Relaxed surfaces of La3AlO6 (Cmc21)

Miller indices refer to the conventional cell with roughly a = 9.3 Å, b = 11.6 Å, c = 5.7 Å. A slab's termination, or an adsorbate's site, needn't be the most stable one. Unless it was free, the lattice is the bulk crystal's, which may come from another functional.

A (110) slab (6 Al, 18 La and 36 O atoms), relaxed in r2SCAN with the first 26 atoms held:
60
Lattice="5.6371 0 0 0 7.5258 0 0 0 36.8834" pbc="T T F"
O 3.904 4.288 13.961
La 2.831 2.117 14.15
O 3.687 7.053 14.4
O 0.869 0.473 15.152
La 0.013 5.409 15.401
O 1.085 3.238 15.59
Al 0.242 1.78 16.191
O 4.12 1.96 16.334
La 2.831 7.394 16.979
O 4.16 5.44 17.197
O 1.342 5.637 17.354
O 1.085 1.524 17.747
La 2.63 3.632 17.663
O 3.904 0.174 19.137
La 5.449 5.591 19.22
O 4.16 3.586 19.529
O 1.342 3.783 19.686
La 0.013 1.829 19.904
O 1.301 7.263 20.55
Al 3.06 7.443 20.693
O 3.904 5.985 21.293
La 2.831 3.814 21.482
O 3.687 1.224 21.731
O 0.869 2.171 22.484
La 0.013 7.106 22.733
O 1.085 4.935 22.922
La 0.19 3.753 8.169
O 0.783 6.047 8.155
O 0.969 1.603 8.342
Al 0.266 0.064 8.903
O 4.178 0.206 9.238
O 4.171 3.797 9.637
La 2.829 5.843 9.72
O 1.374 3.932 10.062
La 2.661 1.906 10.267
O 1.183 7.423 10.476
O 3.919 5.966 11.831
La 5.459 3.895 11.886
O 4.167 1.929 12.175
O 1.343 2.11 12.365
La 0.012 0.161 12.556
O 1.297 5.564 13.209
Al 3.056 5.74 13.375
Al 0.238 3.483 23.508
O 4.116 3.659 23.675
La 2.831 1.536 24.328
O 4.162 7.113 24.518
O 1.349 7.295 24.709
La 2.64 5.328 24.997
O 1.101 3.257 25.052
O 4.002 1.8 26.407
La 5.479 7.317 26.617
O 4.193 5.291 26.822
La 0.01 3.381 27.163
O 1.353 5.426 27.246
O 1.36 1.492 27.645
Al 3.084 1.633 27.98
O 3.787 0.094 28.542
O 3.601 3.176 28.729
La 3.009 5.471 28.714
